Relaxed structures from a DFT study of these cases:
- Nb (Im-3m)
- pseudomorphic Nb on Zr(0001)

They can include metastable forms and reference structures, such as a clean host or a free molecule. Learned potentials proposed many of the starting structures, and made any amorphous part.

Whole layers (NbZr8), relaxed in PBEsol with the first 2 atoms held:
9
Lattice="3.1849 0 0 1.5924 2.7582 0 0 0 39.3964" pbc="T T F"
Zr 0 0 1.97
Zr 3.185 1.839 4.5
Zr 3.18 0.002 7.084
Zr 3.177 1.841 9.653
Zr 4.771 2.758 12.204
Zr 3.176 1.84 14.766
Zr 3.121 0.033 17.3
Zr 3.308 1.763 19.928
Nb 2.53 0.373 22.193

Whole layers (NbZr8), relaxed in rev-vdW-DF2 with the first 2 atoms held:
9
Lattice="3.2066 0 0 1.6033 2.777 0 0 0 39.6648" pbc="T T F"
Zr 0 0 1.983
Zr 3.207 1.851 4.531
Zr 1.599 2.77 7.13
Zr 3.199 1.838 9.715
Zr 1.597 2.757 12.28
Zr 3.198 1.828 14.858
Zr 3.149 0.002 17.409
Zr 3.298 1.764 20.05
Nb 2.511 0.366 22.339

Whole layers (NbZr8, net moment 0.3 μB), relaxed in RPBE with the first 2 atoms held:
9
Lattice="3.2599 0 0 1.63 2.8232 0 0 0 40.324" pbc="T T F"
Zr 0 0 2.016
Zr 3.26 1.882 4.606
Zr 3.256 0.002 7.239
Zr 3.254 1.886 9.848
Zr 3.254 0.004 12.445
Zr 3.255 1.885 15.056
Zr 3.219 0.024 17.633
Zr 3.319 1.848 20.317
Nb 2.525 0.424 22.622

Whole layers (NbZr8, net moment 2.5 μB), relaxed in r2SCAN+rVV10 with the first 2 atoms held:
9
Lattice="3.2337 0 0 1.6168 2.8005 0 0 0 40" pbc="T T F"
Zr 0 0 2
Zr 3.234 1.867 4.569
Zr 1.619 2.8 7.172
Zr 3.233 1.869 9.739
Zr 0.001 0.002 12.303
Zr 3.228 1.873 14.881
Zr 3.21 0.016 17.42
Zr 3.383 1.785 20.059
Nb 2.71 0.306 22.304

Whole layers (Nb2Zr8, net moment 1.9 μB), relaxed in r2SCAN+rVV10 with the first 2 atoms held:
10
Lattice="3.2337 0 0 1.6168 2.8005 0 0 0 40" pbc="T T F"
Zr 0 0 2
Zr 3.234 1.867 4.569
Zr 0.003 0.001 7.172
Zr 3.236 1.87 9.743
Zr 0.007 0.001 12.302
Zr 3.23 1.874 14.88
Zr 3.224 0.011 17.436
Zr 3.258 1.856 20.005
Nb 2.542 0.399 22.385
Nb 3.347 1.797 24.361

Whole layers (Nb2Zr8), relaxed in PBEsol with the first 2 atoms held:
10
Lattice="3.1849 0 0 1.5924 2.7582 0 0 0 39.3964" pbc="T T F"
Zr 0 0 1.97
Zr 3.185 1.839 4.5
Zr 1.595 2.756 7.085
Zr 3.18 1.841 9.655
Zr 1.592 2.757 12.2
Zr 3.16 1.851 14.767
Zr 3.15 0.018 17.306
Zr 3.23 1.809 19.872
Nb 2.506 0.389 22.238
Nb 3.294 1.773 24.215

Whole layers (Nb2Zr8), relaxed in rev-vdW-DF2 with the first 2 atoms held:
10
Lattice="3.2066 0 0 1.6033 2.777 0 0 0 39.6648" pbc="T T F"
Zr 0 0 1.983
Zr 3.207 1.851 4.531
Zr 1.606 2.774 7.13
Zr 3.205 1.849 9.716
Zr 1.606 2.772 12.276
Zr 3.189 1.857 14.859
Zr 3.181 0.01 17.414
Zr 3.252 1.821 19.992
Nb 2.532 0.386 22.379
Nb 3.329 1.779 24.371

Whole layers (Nb2Zr8, net moment 0.3 μB), relaxed in RPBE with the first 2 atoms held:
10
Lattice="3.2599 0 0 1.63 2.8232 0 0 0 40.324" pbc="T T F"
Zr 0 0 2.016
Zr 3.26 1.882 4.606
Zr 0 0 7.239
Zr 3.258 1.883 9.849
Zr 0 0 12.441
Zr 3.248 1.888 15.054
Zr 3.238 0.012 17.644
Zr 3.289 1.865 20.25
Nb 2.59 0.386 22.675
Nb 3.404 1.798 24.666

Whole layers (Nb3Zr8, net moment 1.8 μB), relaxed in r2SCAN+rVV10 with the first 2 atoms held:
11
Lattice="3.2337 0 0 1.6168 2.8005 0 0 0 40" pbc="T T F"
Zr 0 0 2
Zr 3.234 1.867 4.569
Zr 3.233 0 7.171
Zr 3.23 1.869 9.741
Zr 3.233 0.001 12.303
Zr 3.22 1.875 14.881
Zr 3.218 0.009 17.433
Zr 3.259 1.853 20.028
Nb 2.578 0.379 22.384
Nb 3.378 1.784 24.523
Nb 2.581 0.376 26.579

Whole layers (Nb3Zr8), relaxed in PBEsol with the first 2 atoms held:
11
Lattice="3.1849 0 0 1.5924 2.7582 0 0 0 39.3964" pbc="T T F"
Zr 0 0 1.97
Zr 3.185 1.839 4.5
Zr 1.594 2.757 7.084
Zr 3.176 1.844 9.655
Zr 3.183 0.001 12.204
Zr 3.153 1.857 14.77
Zr 3.147 0.022 17.312
Zr 3.238 1.808 19.892
Nb 2.528 0.379 22.226
Nb 3.312 1.765 24.371
Nb 2.525 0.38 26.423

Whole layers (Nb3Zr8), relaxed in rev-vdW-DF2 with the first 2 atoms held:
11
Lattice="3.2066 0 0 1.6033 2.777 0 0 0 39.6648" pbc="T T F"
Zr 0 0 1.983
Zr 3.207 1.851 4.531
Zr 1.606 2.776 7.129
Zr 3.202 1.854 9.716
Zr 1.604 2.776 12.279
Zr 3.182 1.865 14.86
Zr 3.177 0.017 17.417
Zr 3.251 1.825 20.012
Nb 2.535 0.387 22.364
Nb 3.322 1.784 24.526
Nb 2.527 0.392 26.594

Whole layers (Nb3Zr8, net moment 0.3 μB), relaxed in RPBE with the first 2 atoms held:
11
Lattice="3.2599 0 0 1.63 2.8232 0 0 0 40.324" pbc="T T F"
Zr 0 0 2.016
Zr 3.26 1.882 4.606
Zr 0 0 7.239
Zr 3.256 1.884 9.849
Zr 3.259 0.001 12.445
Zr 3.244 1.891 15.057
Zr 3.239 0.012 17.644
Zr 3.292 1.864 20.277
Nb 2.593 0.385 22.659
Nb 3.393 1.805 24.839
Nb 2.587 0.388 26.912

Whole layers (NbZr8, net moment 0.9 μB), relaxed in r2SCAN+rVV10 with the first 2 atoms held:
9
Lattice="3.2337 0 0 1.6168 2.8005 0 0 0 40" pbc="T T F"
Zr 0 0 2
Zr 3.234 1.867 4.569
Zr 0 0 7.167
Zr 3.234 1.867 9.74
Zr 0 0 12.304
Zr 3.234 1.867 14.864
Zr 0 0 17.467
Nb 3.234 1.868 19.832
Zr 0 0.001 22.057

Whole layers (NbZr8, net moment 2.1 μB), relaxed in r2SCAN+rVV10 with the first 2 atoms held:
9
Lattice="3.2337 0 0 1.6168 2.8005 0 0 0 40" pbc="T T F"
Zr 0 0 2
Zr 3.234 1.867 4.569
Zr 1.619 2.798 7.169
Zr 3.231 1.865 9.739
Zr 1.621 2.793 12.303
Zr 3.251 1.851 14.865
Zr 3.195 0.013 17.446
Nb 3.912 1.459 19.768
Zr 3.136 0.036 21.99

Whole layers (NbZr8), relaxed in PBEsol with the first 2 atoms held:
9
Lattice="3.1849 0 0 1.5924 2.7582 0 0 0 39.3964" pbc="T T F"
Zr 0 0 1.97
Zr 3.185 1.839 4.5
Zr 1.599 2.751 7.083
Zr 3.181 1.836 9.654
Zr 1.612 2.739 12.204
Zr 3.215 1.813 14.753
Zr 3.102 0.036 17.328
Nb 3.83 1.448 19.646
Zr 3.074 0.04 21.855

Whole layers (NbZr8), relaxed in rev-vdW-DF2 with the first 2 atoms held:
9
Lattice="3.2066 0 0 1.6033 2.777 0 0 0 39.6648" pbc="T T F"
Zr 0 0 1.983
Zr 3.207 1.851 4.531
Zr 1.607 2.773 7.128
Zr 3.201 1.852 9.715
Zr 1.619 2.764 12.28
Zr 3.229 1.834 14.845
Zr 3.135 0.033 17.434
Nb 3.863 1.459 19.773
Zr 3.099 0.043 22.001

Whole layers (NbZr8, net moment 1.1 μB), relaxed in RPBE with the first 2 atoms held:
9
Lattice="3.2599 0 0 1.63 2.8232 0 0 0 40.324" pbc="T T F"
Zr 0 0 2.016
Zr 3.26 1.882 4.606
Zr 1.632 2.822 7.237
Zr 3.258 1.883 9.846
Zr 1.639 2.818 12.445
Zr 3.281 1.87 15.04
Zr 3.209 0.027 17.664
Nb 3.936 1.484 20.023
Zr 3.163 0.044 22.264
